Relaxed crystal structures

Ba2ScCrN4 (Cmcm), relaxed in r2SCAN:
{"group": "Cmcm", "cell": {"a": 7.374, "b": 12.662, "c": 5.95}, "sites": [["Ba", "8g", 0.2351, 0.1207, 0.25], ["Sc", "4c", 0, 0.3571, 0.25], ["Cr", "4c", 0, 0.8317, 0.25], ["N", "8f", 0, 0.2526, 0.5137], ["N", "8g", 0.2025, 0.9024, 0.25]]}

Ba2ScCrN4 (Pca21), relaxed in r2SCAN:
{"group": "Pca2_1", "cell": {"a": 11.5, "b": 5.734, "c": 16.493}, "sites": [["Ba", "4a", 0.0115, 0.4944, 0.064], ["Ba", "4a", 0.2645, 0.5978, 0.185], ["Ba", "4a", 0.9928, 0.9965, 0.9351], ["Ba", "4a", 0.739, 0.9209, 0.8154], ["Cr", "4a", 0.0038, -0.003, 0.188], ["Cr", "4a", 0.7345, 0.445, 0.9356], ["Sc", "4a", 0.2618, 0.0616, 0.0612], ["Sc", "4a", 0.9931, 0.499, 0.8113], ["N", "4a", 0.2936, 0.3965, 0.0193], ["N", "4a", 0.7083, 0.1464, 0.9649], ["N", "4a", 0.4157, 0.9169, 0.104], ["N", "4a", 0.5982, 0.5876, 0.909], ["N", "4a", 0.4722, 0.2985, 0.2098], ["N", "4a", 0.5315, 0.162, 0.7761], ["N", "4a", 0.1513, 0.0478, 0.1614], ["N", "4a", 0.8219, 0.4439, 0.8458]]}

Ba2ScCrN4 (P-1), relaxed in r2SCAN:
{"group": "P-1", "cell": {"a": 6.075, "b": 5.75, "c": 8.032, "alpha": 88.04, "beta": 97.4, "gamma": 99.99}, "sites": [["Ba", "2i", 0.2242, 0.5241, 0.3506], ["Ba", "2i", 0.7111, 0.992, 0.3048], ["Sc", "2i", 0.7426, 0.481, 0.0811], ["Cr", "2i", 0.181, 0.0584, 0.0979], ["N", "2i", 0.2163, 0.0144, 0.3059], ["N", "2i", 0.9473, 0.2217, 0.0297], ["N", "2i", 0.4146, 0.2324, 0.0287], ["N", "2i", 0.7746, 0.5098, 0.3263]]}

Ba2CrN3 (P-1), relaxed in r2SCAN:
{"group": "P-1", "cell": {"a": 5.988, "b": 6.256, "c": 7.027, "alpha": 72.79, "beta": 67.49, "gamma": 63.73}, "sites": [["Ba", "2i", 0.16, 0.4409, 0.1935], ["Ba", "2i", 0.4166, 0.8172, 0.3319], ["Cr", "2i", 0.867, 0.056, 0.1759], ["N", "2i", 0.642, 0.3382, 0.232], ["N", "2i", 0.9047, 0.8493, 0.3931], ["N", "2i", 0.183, 0.0781, 0.0032]]}

Ba2ScCrN4 (P-1), relaxed in r2SCAN:
{"group": "P-1", "cell": {"a": 6.171, "b": 6.328, "c": 40.638, "alpha": 92.16, "beta": 89.29, "gamma": 61.45}, "sites": [["Ba", "2i", 0.2281, 0.4877, 0.0302], ["Ba", "2i", 0.5241, 0.8939, 0.0517], ["Ba", "2i", 0.8086, 0.338, 0.1054], ["Ba", "2i", 0.1047, 0.7439, 0.1268], ["Ba", "2i", 0.5589, 0.7213, 0.1875], ["Ba", "2i", 0.8561, 0.1266, 0.2085], ["Ba", "2i", 0.1395, 0.5755, 0.2616], ["Ba", "2i", 0.4325, 0.9925, 0.2855], ["Ba", "2i", 0.918, 0.9402, 0.342], ["Ba", "2i", 0.2125, 0.3243, 0.3841], ["Cr", "2i", 0.9265, 0.0963, 0.0279], ["Cr", "2i", 0.4064, 0.1351, 0.1291], ["Cr", "2i", 0.2592, 0.3282, 0.1849], ["Cr", "2i", 0.7348, 0.3765, 0.2855], ["Cr", "2i", 0.6066, 0.5554, 0.341], ["Sc", "2i", 0.5277, 0.6999, 0.4084], ["Sc", "2i", 0.673, 0.8912, 0.4686], ["Sc", "2i", 0.1935, 0.893, 0.4697], ["Sc", "2i", 0.6698, 0.4241, 0.469], ["Sc", "2i", 0.1776, 0.3986, 0.4642], ["N", "2i", 0.7104, 0.3929, 0.037], ["N", "2i", 0.0478, 0.9383, 0.0619], ["N", "2i", 0.1754, 0.0816, -0.0002], ["N", "2i", 0.6224, 0.8388, 0.1199], ["N", "2i", 0.285, 0.2934, 0.0951], ["N", "2i", 0.1577, 0.1496, 0.1573], ["N", "2i", 0.0428, 0.625, 0.1938], ["N", "2i", 0.3799, 0.1718, 0.2191], ["N", "2i", 0.5086, 0.3127, 0.1568], ["N", "2i", 0.9551, 0.0775, 0.2776], ["N", "2i", 0.6096, 0.5308, 0.2514], ["N", "2i", 0.4904, 0.3893, 0.3148], ["N", "2i", 0.3892, 0.8436, 0.3567], ["N", "2i", 0.7489, 0.3875, 0.3729], ["N", "2i", 0.8289, 0.5686, 0.3116], ["N", "2i", 0.3654, 0.0409, 0.4374], ["N", "2i", 0.8365, 0.574, 0.4394], ["N", "2i", 0.3563, 0.568, 0.4386], ["N", "2i", 0.4995, 0.7505, 0.5004], ["N", "2i", 0.0001, 0.7595, 0.5011]]}

Ba2ScCrN4 (P-1), relaxed in r2SCAN:
{"group": "P-1", "cell": {"a": 6.028, "b": 6.976, "c": 28.612, "alpha": 86.38, "beta": 88.22, "gamma": 64.93}, "sites": [["Ba", "2i", 0.8658, 0.811, 0.0112], ["Ba", "2i", 0.541, 0.3565, 0.0614], ["Ba", "2i", 0.8646, 0.7354, 0.1325], ["Ba", "2i", 0.5492, 0.275, 0.1842], ["Ba", "2i", 0.269, 0.8979, 0.2104], ["Ba", "2i", 0.9651, 0.4426, 0.251], ["Ba", "2i", 0.3061, 0.7936, 0.3367], ["Ba", "2i", -0.0249, 0.3467, 0.3639], ["Cr", "2i", 0.3194, 0.8606, 0.0875], ["Cr", "2i", 0.0906, 0.2268, 0.1081], ["Cr", "2i", 0.7389, -0.0626, 0.2814], ["Cr", "2i", 0.5256, 0.3009, 0.3057], ["Sc", "2i", 0.4378, 0.3859, 0.4383], ["Sc", "2i", 0.919, 0.3924, 0.4679], ["Sc", "2i", 0.2011, 0.8801, 0.4639], ["Sc", "2i", 0.6872, 0.8818, 0.4594], ["N", "2i", 0.4345, 0.7785, 0.0326], ["N", "2i", 0.0495, 0.4275, 0.0677], ["N", "2i", -0.0103, 0.0393, 0.0818], ["N", "2i", -0.0288, 0.3088, 0.1628], ["N", "2i", 0.3597, 0.6602, 0.1279], ["N", "2i", 0.4192, 0.0517, 0.1134], ["N", "2i", 0.8259, 0.8634, 0.2245], ["N", "2i", 0.456, 0.514, 0.267], ["N", "2i", 0.4074, 0.1188, 0.2824], ["N", "2i", 0.4356, 0.3789, 0.3627], ["N", "2i", 0.8016, 0.7248, 0.3186], ["N", "2i", 0.858, 0.1257, 0.3012], ["N", "2i", 0.5617, 0.6404, 0.4446], ["N", "2i", 0.068, 0.6315, 0.4597], ["N", "2i", 0.307, 0.1389, 0.4625], ["N", "2i", 0.8114, 0.1384, 0.4596]]}

Ba2ScCrN4 (P-1), relaxed in r2SCAN:
{"group": "P-1", "cell": {"a": 6.252, "b": 6.345, "c": 38.803, "alpha": 95, "beta": 91.6, "gamma": 61.62}, "sites": [["Ba", "2i", 0.2311, 0.4978, 0.0317], ["Ba", "2i", 0.528, 0.9074, 0.0535], ["Ba", "2i", 0.8257, 0.3659, 0.1102], ["Ba", "2i", 0.1205, 0.7772, 0.1325], ["Ba", "2i", 0.5789, 0.7755, 0.1962], ["Ba", "2i", 0.8801, 0.1929, 0.219], ["Ba", "2i", 0.1773, 0.6326, 0.2708], ["Ba", "2i", 0.5017, 0.0588, 0.298], ["Ba", "2i", 1.0788, 0.9406, 0.35], ["Ba", "2i", 0.3838, 0.3102, 0.402], ["Cr", "2i", 0.9301, 0.103, 0.0292], ["Cr", "2i", 0.4246, 0.1692, 0.1344], ["Cr", "2i", 0.2871, 0.3738, 0.1925], ["Cr", "2i", 0.7779, 0.4487, 0.3006], ["Cr", "2i", 0.7222, 0.599, 0.3634], ["Sc", "2i", 0.866, 0.2756, 0.4367], ["Sc", "2i", 0.3222, 0.8234, 0.4359], ["Sc", "2i", 0.8457, 0.7937, 0.4344], ["Sc", "1b", 0, 0, 0.5], ["Sc", "1f", 0.5, 0, 0.5], ["Sc", "1g", 0, 0.5, 0.5], ["Sc", "1h", 0.5, 0.5, 0.5], ["N", "2i", 0.7138, 0.3992, 0.0388], ["N", "2i", 0.0583, 0.9549, 0.0649], ["N", "2i", 0.17, 0.0864, -0.0003], ["N", "2i", 0.6414, 0.8736, 0.125], ["N", "2i", 0.294, 0.3173, 0.0989], ["N", "2i", 0.1883, 0.1821, 0.1644], ["N", "2i", 0.0666, 0.6686, 0.2026], ["N", "2i", 0.4202, 0.2283, 0.2283], ["N", "2i", 0.5226, 0.3621, 0.1631], ["N", "2i", 0.008, 0.1699, 0.2863], ["N", "2i", 0.6186, 0.6038, 0.2661], ["N", "2i", 0.5919, 0.4267, 0.3363], ["N", "2i", 0.5062, 0.8564, 0.386], ["N", "2i", 0.929, 0.4419, 0.3929], ["N", "2i", 0.871, 0.6507, 0.3259], ["N", "2i", 0.0045, 0.9462, 0.4087], ["N", "2i", 0.668, 0.6445, 0.4661], ["N", "2i", 0.1702, 0.1448, 0.4671], ["N", "2i", 0.6768, 0.1414, 0.4664], ["N", "2i", 0.1655, 0.6559, 0.466]]}

Ba2ScCrN4 (P-1), relaxed in r2SCAN:
{"group": "P-1", "cell": {"a": 6.219, "b": 6.37, "c": 40.096, "alpha": 90.77, "beta": 89.61, "gamma": 60.18}, "sites": [["Ba", "2i", 0.6465, 0.2166, 0.0271], ["Ba", "2i", 0.9427, 0.6183, 0.0489], ["Ba", "2i", 0.4161, 0.5786, 0.1096], ["Ba", "2i", 0.7118, -0.0195, 0.1319], ["Ba", "2i", 1.0065, 0.4111, 0.1856], ["Ba", "2i", 0.3041, 0.8125, 0.2071], ["Ba", "2i", 0.7798, 0.7747, 0.2656], ["Ba", "2i", 0.0711, 0.1591, 0.2884], ["Ba", "2i", 0.398, 0.5429, 0.3589], ["Ba", "2i", 0.7014, 0.8986, 0.3631], ["Cr", "2i", 0.2471, 0.0085, 0.0512], ["Cr", "2i", 0.1115, 0.1885, 0.1077], ["Cr", "2i", 0.604, 0.2079, 0.2106], ["Cr", "2i", 0.4689, 0.3888, 0.2676], ["Cr", "2i", 0.8678, 0.079, 0.428], ["Sc", "2i", 0.359, 0.064, 0.4354], ["Sc", "2i", 0.8399, 0.5811, 0.4361], ["Sc", "2i", 0.3509, 0.5782, 0.4372], ["Sc", "2i", 0.0023, 0.2466, 0.4995], ["Sc", "2i", 0.5055, 0.2441, 0.4987], ["N", "2i", 0.464, 0.7114, 0.0419], ["N", "2i", 0.1173, 0.1759, 0.0168], ["N", "2i", 1.0037, 0.0204, 0.0801], ["N", "2i", 0.8946, 0.4854, 0.1172], ["N", "2i", 0.2418, 0.0206, 0.1422], ["N", "2i", 0.3548, 0.1768, 0.079], ["N", "2i", 0.8217, 0.9099, 0.2012], ["N", "2i", 0.4748, 0.373, 0.1761], ["N", "2i", 0.362, 0.2179, 0.2395], ["N", "2i", 0.2448, 0.6864, 0.2763], ["N", "2i", 0.6116, 0.2147, 0.3006], ["N", "2i", 0.713, 0.3764, 0.2382], ["N", "2i", -0.0009, 0.2157, 0.4097], ["N", "2i", 0.561, 0.22, 0.4083], ["N", "2i", 0.005, 0.7831, 0.4083], ["N", "2i", 0.5227, 0.7388, 0.4048], ["N", "2i", 0.1762, 0.4124, 0.4669], ["N", "2i", 0.6747, 0.415, 0.4679], ["N", "2i", 0.1639, 0.9176, 0.4673], ["N", "2i", 0.6672, 0.904, 0.4692]]}

Ba2ScCrN4 (C2/m), relaxed in r2SCAN:
{"group": "C2/m", "cell": {"a": 12.18, "b": 5.939, "c": 7.851, "beta": 88.38}, "sites": [["Ba", "4i", 0.3259, 0, 0.0876], ["Ba", "4i", 0.1641, 0, 0.5553], ["Cr", "4i", 0.0619, 0, 0.1211], ["Sc", "4i", 0.0534, 0.5, 0.339], ["N", "4i", 0.0912, 0, 0.891], ["N", "4i", 0.1127, 0.5, 0.5784], ["N", "8j", 0.1231, 0.2314, 0.2071]]}

Ba2ScCrN4 (P-1), relaxed in r2SCAN:
{"group": "P-1", "cell": {"a": 6.252, "b": 6.344, "c": 38.739, "alpha": 92.42, "beta": 94.01, "gamma": 61.75}, "sites": [["Ba", "2i", 0.2468, 0.4818, 0.0317], ["Ba", "2i", 0.5549, 0.8802, 0.0535], ["Ba", "2i", 0.8816, 0.3095, 0.1102], ["Ba", "2i", 0.1877, 0.7094, 0.1324], ["Ba", "2i", 0.6778, 0.6754, 0.1962], ["Ba", "2i", 0.9907, 0.0812, 0.219], ["Ba", "2i", 0.3147, 0.4938, 0.2709], ["Ba", "2i", 0.6523, 0.9061, 0.2978], ["Ba", "2i", 0.2508, 0.7664, 0.3499], ["Ba", "2i", 0.5857, 0.1112, 0.4004], ["Cr", "2i", 0.9448, 0.088, 0.0292], ["Cr", "2i", 0.4926, 0.1006, 0.1344], ["Cr", "2i", 0.3843, 0.2754, 0.1925], ["Cr", "2i", 0.9295, 0.2961, 0.3006], ["Cr", "2i", 0.9037, 0.4178, 0.3633], ["Sc", "2i", 0.0876, 0.0568, 0.4369], ["Sc", "2i", 0.5384, 0.6089, 0.436], ["Sc", "2i", 0.0653, 0.5781, 0.4351], ["Sc", "2i", 0.2555, 0.7537, 0.5039], ["Sc", "2i", 0.2546, 0.2445, 0.5002], ["N", "2i", 0.7337, 0.379, 0.0387], ["N", "2i", 0.0907, 0.922, 0.0649], ["N", "2i", 0.1697, 0.087, -0.0003], ["N", "2i", 0.7043, 0.8102, 0.125], ["N", "2i", 0.3443, 0.2667, 0.0989], ["N", "2i", 0.2715, 0.0978, 0.1644], ["N", "2i", 0.1691, 0.5647, 0.2026], ["N", "2i", 0.5354, 0.1117, 0.2283], ["N", "2i", 0.6048, 0.2793, 0.1631], ["N", "2i", 0.1526, 0.0252, 0.2863], ["N", "2i", 0.7529, 0.4679, 0.266], ["N", "2i", 0.762, 0.2554, 0.3363], ["N", "2i", 0.6962, 0.665, 0.3851], ["N", "2i", 0.1245, 0.2484, 0.393], ["N", "2i", 0.0349, 0.4862, 0.3257], ["N", "2i", 0.2072, 0.7457, 0.4088], ["N", "2i", 0.8985, 0.4137, 0.4655], ["N", "2i", 0.4047, 0.9106, 0.4679], ["N", "2i", 0.9107, 0.9081, 0.4667], ["N", "2i", 0.3989, 0.4237, 0.4657]]}

Ba2InCrN4 (C2/m), relaxed in r2SCAN:
{"group": "C2/m", "cell": {"a": 12.129, "b": 6.035, "c": 7.904, "beta": 87.07}, "sites": [["Ba", "4i", 0.3275, 0, 0.089], ["Ba", "4i", 0.1635, 0, 0.5531], ["Cr", "4i", 0.0619, 0, 0.117], ["In", "4i", 0.0527, 0.5, 0.3364], ["N", "4i", 0.0894, 0, 0.885], ["N", "4i", 0.1223, 0.5, 0.5845], ["N", "8j", 0.1244, 0.2288, 0.1999]]}

Ba2InCrN4 (P-1), relaxed in r2SCAN:
{"group": "P-1", "cell": {"a": 6.252, "b": 6.412, "c": 40.532, "alpha": 91.91, "beta": 89.61, "gamma": 61.41}, "sites": [["Ba", "2i", 0.2287, 0.4903, 0.0301], ["Ba", "2i", 0.5227, 0.893, 0.051], ["Ba", "2i", 0.8165, 0.3333, 0.1049], ["Ba", "2i", 0.1108, 0.7355, 0.1258], ["Ba", "2i", 0.5664, 0.7181, 0.1864], ["Ba", "2i", 0.8614, 0.1191, 0.2067], ["Ba", "2i", 0.1547, 0.5639, 0.2603], ["Ba", "2i", 0.4409, 0.9776, 0.2838], ["Ba", "2i", 0.9184, 0.9379, 0.3398], ["Ba", "2i", 0.2097, 0.329, 0.3827], ["Cr", "2i", 0.9273, 0.0943, 0.0278], ["Cr", "2i", 0.412, 0.1314, 0.1281], ["Cr", "2i", 0.2663, 0.3204, 0.1837], ["Cr", "2i", 0.7489, 0.365, 0.2832], ["Cr", "2i", 0.6174, 0.5391, 0.3381], ["In", "2i", 0.5222, 0.707, 0.4027], ["In", "2i", 0.6712, 0.9023, 0.4669], ["In", "2i", 0.1824, 0.8969, 0.4666], ["In", "2i", 0.6687, 0.4215, 0.4666], ["In", "2i", 0.1791, 0.3953, 0.4628], ["N", "2i", 0.7107, 0.3864, 0.0367], ["N", "2i", 0.0529, 0.9368, 0.0618], ["N", "2i", 0.1703, 0.0852, -0.0003], ["N", "2i", 0.6284, 0.8395, 0.1191], ["N", "2i", 0.2864, 0.2891, 0.094], ["N", "2i", 0.1689, 0.1406, 0.1561], ["N", "2i", 0.0498, 0.6128, 0.1924], ["N", "2i", 0.3911, 0.1646, 0.2178], ["N", "2i", 0.5099, 0.3104, 0.1556], ["N", "2i", 0.9689, 0.0705, 0.2753], ["N", "2i", 0.6204, 0.5186, 0.2491], ["N", "2i", 0.5106, 0.369, 0.3115], ["N", "2i", 0.39, 0.8328, 0.3506], ["N", "2i", 0.7608, 0.3656, 0.3697], ["N", "2i", 0.8393, 0.5555, 0.3093], ["N", "2i", 0.3556, 0.0483, 0.433], ["N", "2i", 0.8417, 0.5821, 0.4358], ["N", "2i", 0.3457, 0.569, 0.4348], ["N", "2i", 0.4943, 0.7558, 0.5033], ["N", "2i", -0.0004, 0.7611, 0.503]]}

Ba2ScCrN4 (P-1), relaxed in r2SCAN:
{"group": "P-1", "cell": {"a": 5.856, "b": 6.348, "c": 16.401, "alpha": 81.68, "beta": 88.15, "gamma": 62.72}, "sites": [["Ba", "2i", 0.0652, 0.3422, 0.119], ["Ba", "2i", 0.156, 0.1945, 0.4732], ["Ba", "2i", 0.3631, 0.7592, 0.0659], ["Ba", "2i", 0.4064, 0.7309, 0.7052], ["Sc", "2i", 0.1001, 0.336, 0.7061], ["Sc", "2i", 0.266, 0.9299, 0.2826], ["Cr", "2i", 0.2439, 0.0378, 0.867], ["Cr", "2i", 0.4356, 0.6268, 0.4343], ["N", "2i", 0.031, 0.8739, 0.1992], ["N", "2i", 0.0766, 0.2984, 0.2883], ["N", "2i", 0.1607, 0.1793, 0.9529], ["N", "2i", 0.1539, 0.7048, 0.3767], ["N", "2i", 0.3692, 0.7013, 0.5395], ["N", "2i", 0.3999, 0.7319, 0.8938], ["N", "2i", 0.4141, 0.2161, 0.621], ["N", "2i", 0.4319, 0.1412, 0.8017]]}
